Relaxed structures from a DFT study of these cases:
- the etch step (*Si)3SiF + H2O2(g) → (*Si)2SiF(OH) + *Si(OH) (H2O2 breaking the Si-Si back bond) on Si(111), with one H on each top Si atom
- the etch step H2O2(g) → H2O (near the surface, with no covalent bond to it) + O (on its neighbour Si and the site's own Si), with the surface's Si-Si (the named bond) parted (the first reaction of H2O2 near the Si-Si back bond of (*Si)3SiF) on Si(111), with one H on each top Si atom

They can include metastable forms and reference structures, such as a clean host or a free molecule. Learned potentials proposed many of the starting structures, and made any amorphous part.

A slab (FH17Si54), relaxed in r2SCAN+rVV10 with the first 27 atoms held:
72
Lattice="11.531 0 0 -5.7655 9.9861 0 0 0 27.5" pbc="T T F"
H 1.922 1.11 6
H 5.765 1.11 6
H 9.609 1.11 6
H 0 4.438 6
H 3.844 4.438 6
H 7.687 4.438 6
H -1.922 7.767 6
H 1.922 7.767 6
H 5.766 7.767 6
Si 1.922 1.11 7.496
Si 5.765 1.11 7.496
Si 9.609 1.11 7.496
Si 0 4.438 7.496
Si 3.844 4.438 7.496
Si 7.687 4.438 7.496
Si -1.922 7.767 7.496
Si 1.922 7.767 7.496
Si 5.766 7.767 7.496
Si 0 0 8.28
Si 3.844 0 8.28
Si 7.687 0 8.28
Si -1.922 3.329 8.28
Si 1.922 3.329 8.28
Si 5.766 3.329 8.28
Si -3.844 6.657 8.28
Si 0 6.657 8.28
Si 3.844 6.657 8.28
Si 0 0 10.629
Si 7.687 0 10.629
Si -1.922 3.329 10.629
Si 1.921 3.328 10.629
Si 5.767 3.328 10.629
Si -3.842 6.658 10.629
Si -0.001 6.658 10.629
Si 3.844 6.659 10.629
Si -1.922 9.985 10.629
Si 0 2.219 11.417
Si 3.844 2.22 11.412
Si 7.689 2.218 11.417
Si -1.921 5.547 11.418
Si 1.924 5.547 11.412
Si 5.765 5.547 11.412
Si -3.843 8.876 11.418
Si 0.001 8.876 11.418
Si 3.844 8.877 11.418
Si 0 2.219 13.768
Si 3.845 2.211 13.766
Si 7.688 2.219 13.768
Si -1.921 5.547 13.77
Si 1.916 5.551 13.765
Si 5.773 5.551 13.765
Si -3.843 8.876 13.77
Si 0 8.876 13.769
Si 3.844 8.877 13.769
Si 1.92 1.108 14.532
Si 5.769 1.108 14.533
Si 9.61 1.109 14.532
Si -0.001 4.436 14.532
Si 3.845 4.438 14.507
Si 7.69 4.436 14.532
Si -1.921 7.766 14.532
Si 1.923 7.769 14.532
Si 5.766 7.768 14.532
H 1.922 1.108 16.027
H 5.768 1.105 16.027
H 9.61 1.11 16.027
H -0.001 4.437 16.027
H 7.69 4.438 16.027
H -1.92 7.767 16.027
H 1.92 7.768 16.026
H 5.769 7.766 16.027
F 3.845 4.438 16.124

A slab (FH19O2Si54), relaxed in r2SCAN+rVV10 with the first 27 atoms held:
76
Lattice="11.531 0 0 -5.7655 9.9861 0 0 0 27.5" pbc="T T F"
H 1.922 1.11 6
H 5.765 1.11 6
H 9.609 1.11 6
H 0 4.438 6
H 3.844 4.438 6
H 7.687 4.438 6
H -1.922 7.767 6
H 1.922 7.767 6
H 5.766 7.767 6
Si 1.922 1.11 7.496
Si 5.765 1.11 7.496
Si 9.609 1.11 7.496
Si 0 4.438 7.496
Si 3.844 4.438 7.496
Si 7.687 4.438 7.496
Si -1.922 7.767 7.496
Si 1.922 7.767 7.496
Si 5.766 7.767 7.496
Si 0 0 8.28
Si 3.844 0 8.28
Si 7.687 0 8.28
Si -1.922 3.329 8.28
Si 1.922 3.329 8.28
Si 5.766 3.329 8.28
Si -3.844 6.657 8.28
Si 0 6.657 8.28
Si 3.844 6.657 8.28
Si 0.001 0.001 10.63
Si 3.843 0.004 10.632
Si 7.688 0.005 10.631
Si 1.923 3.325 10.63
Si 5.768 3.328 10.635
Si 9.606 3.325 10.63
Si -3.845 6.658 10.629
Si -0.001 6.659 10.618
Si 3.848 6.66 10.629
Si -0.001 2.219 11.419
Si 3.847 2.224 11.432
Si 7.687 2.22 11.437
Si -1.918 5.548 11.399
Si 1.922 5.549 11.393
Si 5.765 5.545 11.424
Si -3.843 8.878 11.419
Si 0.001 8.875 11.403
Si 3.844 8.879 11.418
Si -1.918 5.549 13.74
Si 1.909 5.556 13.738
Si 0 8.872 13.747
Si -0.002 2.219 13.771
Si 3.849 2.212 13.796
Si 7.687 2.226 13.797
Si 5.784 5.55 13.784
Si -3.841 8.876 13.771
Si 3.845 8.88 13.769
Si 1.916 1.107 14.539
Si 5.773 1.088 14.541
Si 9.61 1.11 14.542
Si -0.002 4.442 14.519
Si 7.713 4.449 14.548
Si 3.831 4.456 14.496
Si -1.916 7.76 14.518
Si 1.921 7.769 14.518
Si 5.766 7.773 14.537
H 5.765 0.98 16.03
H 1.905 1.096 16.035
H 9.62 1.104 16.037
H -0.001 4.46 16.013
H 7.787 4.513 16.031
H -1.91 7.743 16.013
H 1.909 7.757 16.013
H 5.766 7.779 16.032
F 3.74 4.541 16.126
O 6.058 3.131 17.206
H 5.099 4.72 17.464
H 5.685 2.504 17.84
O 5.888 4.383 17.917

A slab (FH19O2Si54), relaxed in r2SCAN+rVV10 with the first 27 atoms held:
76
Lattice="11.531 0 0 -5.7655 9.9861 0 0 0 27.5" pbc="T T F"
H 1.922 1.11 6
H 5.765 1.11 6
H 9.609 1.11 6
H 0 4.438 6
H 3.844 4.438 6
H 7.687 4.438 6
H -1.922 7.767 6
H 1.922 7.767 6
H 5.766 7.767 6
Si 1.922 1.11 7.496
Si 5.765 1.11 7.496
Si 9.609 1.11 7.496
Si 0 4.438 7.496
Si 3.844 4.438 7.496
Si 7.687 4.438 7.496
Si -1.922 7.767 7.496
Si 1.922 7.767 7.496
Si 5.766 7.767 7.496
Si 0 0 8.28
Si 3.844 0 8.28
Si 7.687 0 8.28
Si -1.922 3.329 8.28
Si 1.922 3.329 8.28
Si 5.766 3.329 8.28
Si -3.844 6.657 8.28
Si 0 6.657 8.28
Si 3.844 6.657 8.28
Si 0.001 0 10.628
Si 7.686 0 10.627
Si -1.921 3.328 10.628
Si 1.921 3.327 10.627
Si 5.768 3.333 10.633
Si -0.002 6.66 10.625
Si 3.851 6.655 10.633
Si 7.68 6.652 10.635
Si -1.92 9.984 10.627
Si 0 2.218 11.417
Si 3.846 2.219 11.407
Si 7.689 2.218 11.414
Si -1.92 5.548 11.41
Si 1.923 5.549 11.4
Si -3.842 8.874 11.41
Si 0.002 8.876 11.419
Si 3.844 8.876 11.409
Si 5.762 5.543 11.458
Si 1.912 5.554 13.746
Si 0.003 2.22 13.768
Si 3.848 2.206 13.758
Si 7.693 2.221 13.762
Si -1.918 5.546 13.756
Si 5.776 5.54 13.837
Si -3.837 8.878 13.758
Si 0.001 8.878 13.771
Si 3.842 8.881 13.757
Si 1.924 1.107 14.528
Si 5.774 1.111 14.532
Si 9.611 1.109 14.527
Si 0.001 4.44 14.525
Si 3.817 4.425 14.513
Si -1.92 7.762 14.527
Si 1.926 7.767 14.525
Si 5.768 7.785 14.524
Si 7.718 4.426 14.554
H 1.929 1.099 16.023
H 5.77 1.112 16.026
H 9.609 1.102 16.022
H 7.802 4.393 16.039
H 0.005 4.45 16.019
H -1.93 7.759 16.023
H 1.932 7.758 16.02
H 5.757 7.891 16.019
F 3.681 4.371 16.131
O 5.809 5.421 17.248
H 6.593 7.104 17.554
H 4.938 5.424 17.668
O 6.562 6.309 18.108

A slab (FH19O2Si54), relaxed in r2SCAN+rVV10 with the first 27 atoms held:
76
Lattice="11.531 0 0 -5.7655 9.9861 0 0 0 27.5" pbc="T T F"
H 1.922 1.11 6
H 5.765 1.11 6
H 9.609 1.11 6
H 0 4.438 6
H 3.844 4.438 6
H 7.687 4.438 6
H -1.922 7.767 6
H 1.922 7.767 6
H 5.766 7.767 6
Si 1.922 1.11 7.496
Si 5.765 1.11 7.496
Si 9.609 1.11 7.496
Si 0 4.438 7.496
Si 3.844 4.438 7.496
Si 7.687 4.438 7.496
Si -1.922 7.767 7.496
Si 1.922 7.767 7.496
Si 5.766 7.767 7.496
Si 0 0 8.28
Si 3.844 0 8.28
Si 7.687 0 8.28
Si -1.922 3.329 8.28
Si 1.922 3.329 8.28
Si 5.766 3.329 8.28
Si -3.844 6.657 8.28
Si 0 6.657 8.28
Si 3.844 6.657 8.28
Si -0.001 0 10.629
Si 7.69 0 10.63
Si -1.921 3.329 10.63
Si 1.92 3.329 10.629
Si 5.769 3.331 10.63
Si -0.001 6.656 10.63
Si 3.845 6.658 10.632
Si 7.686 6.655 10.632
Si -1.921 9.983 10.622
Si -0.001 2.219 11.419
Si 3.845 2.217 11.398
Si 7.689 2.219 11.418
Si -1.922 5.547 11.421
Si 1.925 5.547 11.418
Si 5.763 5.547 11.429
Si -3.842 8.877 11.408
Si 0 8.877 11.408
Si 3.845 8.876 11.423
Si 3.845 2.203 13.744
Si 0.002 2.219 13.77
Si 7.689 2.22 13.769
Si -1.922 5.549 13.773
Si 1.915 5.551 13.776
Si 5.774 5.556 13.792
Si -3.839 8.879 13.753
Si -0.005 8.88 13.755
Si 3.85 8.876 13.778
Si 1.924 1.107 14.526
Si 5.769 1.108 14.526
Si 9.611 1.111 14.533
Si -0.003 4.436 14.54
Si 3.843 4.42 14.495
Si 7.694 4.435 14.544
Si -1.922 7.77 14.528
Si 1.914 7.777 14.522
Si 5.781 7.78 14.544
H 1.937 1.104 16.02
H 5.757 1.103 16.021
H 9.61 1.111 16.029
H -0.001 4.436 16.034
H 7.703 4.43 16.037
H -1.923 7.78 16.023
H 1.854 7.795 16.017
H 5.832 7.818 16.033
F 3.816 4.323 16.122
H 3.476 7.72 17.163
O 4.006 7.001 17.536
H 3.091 5.372 17.56
O 2.952 6.17 18.091

A slab (FH19O2Si54), relaxed in r2SCAN+rVV10 with the first 27 atoms held:
76
Lattice="11.531 0 0 -5.7655 9.9861 0 0 0 27.5" pbc="T T F"
H 1.922 1.11 6
H 5.765 1.11 6
H 9.609 1.11 6
H 0 4.438 6
H 3.844 4.438 6
H 7.687 4.438 6
H -1.922 7.767 6
H 1.922 7.767 6
H 5.766 7.767 6
Si 1.922 1.11 7.496
Si 5.765 1.11 7.496
Si 9.609 1.11 7.496
Si 0 4.438 7.496
Si 3.844 4.438 7.496
Si 7.687 4.438 7.496
Si -1.922 7.767 7.496
Si 1.922 7.767 7.496
Si 5.766 7.767 7.496
Si 0 0 8.28
Si 3.844 0 8.28
Si 7.687 0 8.28
Si -1.922 3.329 8.28
Si 1.922 3.329 8.28
Si 5.766 3.329 8.28
Si -3.844 6.657 8.28
Si 0 6.657 8.28
Si 3.844 6.657 8.28
Si 0.001 -0.001 10.629
Si 7.687 0 10.629
Si -1.922 3.329 10.629
Si 1.92 3.327 10.629
Si 5.768 3.328 10.63
Si -3.844 6.657 10.631
Si -0.003 6.66 10.627
Si 3.847 6.658 10.629
Si -1.922 9.984 10.631
Si 0 2.218 11.417
Si 3.845 2.22 11.413
Si 7.689 2.217 11.417
Si -1.92 5.547 11.415
Si 1.922 5.548 11.403
Si 5.765 5.545 11.421
Si -3.844 8.875 11.421
Si 0.002 8.878 11.42
Si 3.845 8.877 11.415
Si 0 2.218 13.768
Si 3.846 2.205 13.768
Si 7.691 2.221 13.767
Si -1.922 5.548 13.764
Si 5.783 5.549 13.78
Si 1.909 5.556 13.752
Si -3.843 8.873 13.774
Si -0.001 8.879 13.772
Si 3.847 8.877 13.765
Si 1.919 1.106 14.534
Si 5.775 1.111 14.539
Si 9.61 1.108 14.53
Si -0.002 4.437 14.528
Si 3.836 4.439 14.48
Si 7.702 4.432 14.546
Si -1.919 7.764 14.535
Si 1.925 7.77 14.528
Si 5.765 7.77 14.541
H 1.921 1.106 16.029
H 5.772 1.111 16.033
H 9.611 1.106 16.025
H 0.004 4.444 16.023
H 7.729 4.425 16.035
H -1.918 7.761 16.03
H 1.929 7.758 16.023
H 5.76 7.778 16.035
F 3.795 4.454 16.116
H 5.066 5.199 17.271
O 5.859 5.424 17.782
O 6.305 4.091 18.148
H 6.076 4.082 19.086

A slab (FH19O2Si54), relaxed in r2SCAN+rVV10 with the first 27 atoms held:
76
Lattice="11.531 0 0 -5.7655 9.9861 0 0 0 25" pbc="T T F"
H 1.922 1.11 6
H 5.765 1.11 6
H 9.609 1.11 6
H 0 4.438 6
H 3.844 4.438 6
H 7.687 4.438 6
H -1.922 7.767 6
H 1.922 7.767 6
H 5.766 7.767 6
Si 1.922 1.11 7.496
Si 5.765 1.11 7.496
Si 9.609 1.11 7.496
Si 0 4.438 7.496
Si 3.844 4.438 7.496
Si 7.687 4.438 7.496
Si -1.922 7.767 7.496
Si 1.922 7.767 7.496
Si 5.766 7.767 7.496
Si 0 0 8.28
Si 3.844 0 8.28
Si 7.687 0 8.28
Si -1.922 3.329 8.28
Si 1.922 3.329 8.28
Si 5.766 3.329 8.28
Si -3.844 6.657 8.28
Si 0 6.657 8.28
Si 3.844 6.657 8.28
Si 3.845 0.011 10.611
Si 7.692 0 10.622
Si 11.527 0.001 10.622
Si 9.609 3.325 10.627
Si 1.907 3.354 10.634
Si 5.781 3.356 10.634
Si 0.014 6.631 10.636
Si 7.675 6.633 10.636
Si 3.844 6.659 10.646
Si -0.005 8.866 11.349
Si 0.001 2.217 11.414
Si 7.687 2.217 11.414
Si 3.845 2.257 11.373
Si -1.921 5.538 11.422
Si -3.837 8.868 11.35
Si 3.845 8.881 11.424
Si 1.947 5.549 11.499
Si 5.743 5.551 11.498
Si 3.847 1.94 13.679
Si -3.829 8.813 13.667
Si -0.01 8.805 13.664
Si 0.008 2.215 13.763
Si 7.678 2.213 13.762
Si -1.923 5.503 13.774
Si 3.844 8.884 13.773
Si 1.925 5.582 13.885
Si 5.765 5.59 13.884
Si 1.886 0.987 14.449
Si 5.804 0.978 14.445
Si 9.609 1.116 14.523
Si -1.92 7.736 14.486
Si 1.877 7.82 14.516
Si 5.815 7.827 14.517
Si 0.008 4.424 14.563
Si 7.678 4.422 14.562
O 3.863 3.269 14.768
Si 3.846 5.126 15.2
H 3.87 2.928 15.684
H 2 1.012 15.943
H 5.689 1.004 15.94
H 9.609 1.123 16.018
F 3.843 6.628 15.965
H -1.919 7.802 15.98
H 1.718 7.964 15.991
H 5.97 7.967 15.993
H -0.051 4.386 16.057
H 7.738 4.385 16.056
O 3.847 4.388 16.721
H 3.846 5.024 17.44

A slab (FH19O2Si54), relaxed in r2SCAN+rVV10 with the first 27 atoms held:
76
Lattice="11.531 0 0 -5.7655 9.9861 0 0 0 25" pbc="T T F"
H 1.922 1.11 6
H 5.765 1.11 6
H 9.609 1.11 6
H 0 4.438 6
H 3.844 4.438 6
H 7.687 4.438 6
H -1.922 7.767 6
H 1.922 7.767 6
H 5.766 7.767 6
Si 1.922 1.11 7.496
Si 5.765 1.11 7.496
Si 9.609 1.11 7.496
Si 0 4.438 7.496
Si 3.844 4.438 7.496
Si 7.687 4.438 7.496
Si -1.922 7.767 7.496
Si 1.922 7.767 7.496
Si 5.766 7.767 7.496
Si 0 0 8.28
Si 3.844 0 8.28
Si 7.687 0 8.28
Si -1.922 3.329 8.28
Si 1.922 3.329 8.28
Si 5.766 3.329 8.28
Si -3.844 6.657 8.28
Si 0 6.657 8.28
Si 3.844 6.657 8.28
Si 3.834 0.022 10.642
Si -1.907 3.312 10.629
Si 1.936 3.331 10.643
Si 3.847 6.643 10.641
Si 7.648 6.642 10.643
Si -0.108 6.715 10.561
Si -5.751 9.976 10.633
Si 1.943 9.98 10.629
Si 5.784 3.319 10.652
Si 1.798 5.623 11.23
Si 0.023 2.209 11.425
Si 7.712 2.204 11.438
Si -1.947 5.534 11.392
Si -3.834 8.862 11.43
Si 0.003 8.898 11.394
Si 3.862 8.86 11.424
Si 3.878 2.221 11.512
Si 5.76 5.514 11.522
H 3.413 4.346 12.848
Si 1.72 5.668 13.535
O 3.179 4.814 13.664
Si -1.856 5.534 13.726
Si 0.059 8.808 13.728
Si 0.085 2.182 13.777
Si 7.774 2.174 13.792
Si -3.806 8.846 13.782
Si 3.921 8.822 13.777
Si 3.995 2.085 13.915
Si 5.918 5.472 13.917
Si 9.698 1.059 14.537
Si 0.027 4.414 14.495
Si -1.868 7.736 14.517
Si 1.973 7.744 14.512
Si 5.913 0.964 14.567
Si 1.996 1.063 14.576
Si 7.862 4.392 14.569
Si 5.835 7.714 14.581
Si 4.421 4.087 15.112
H 9.692 1.064 16.032
H 0.085 4.506 15.989
H 2.47 4.913 15.988
H -1.848 7.722 16.011
H 1.908 7.657 16.002
H 5.945 0.862 16.054
H 1.915 1.036 16.068
H 7.987 4.41 16.053
H 5.822 7.809 16.072
F 5.477 3.501 16.217
O 3.367 4.677 16.233
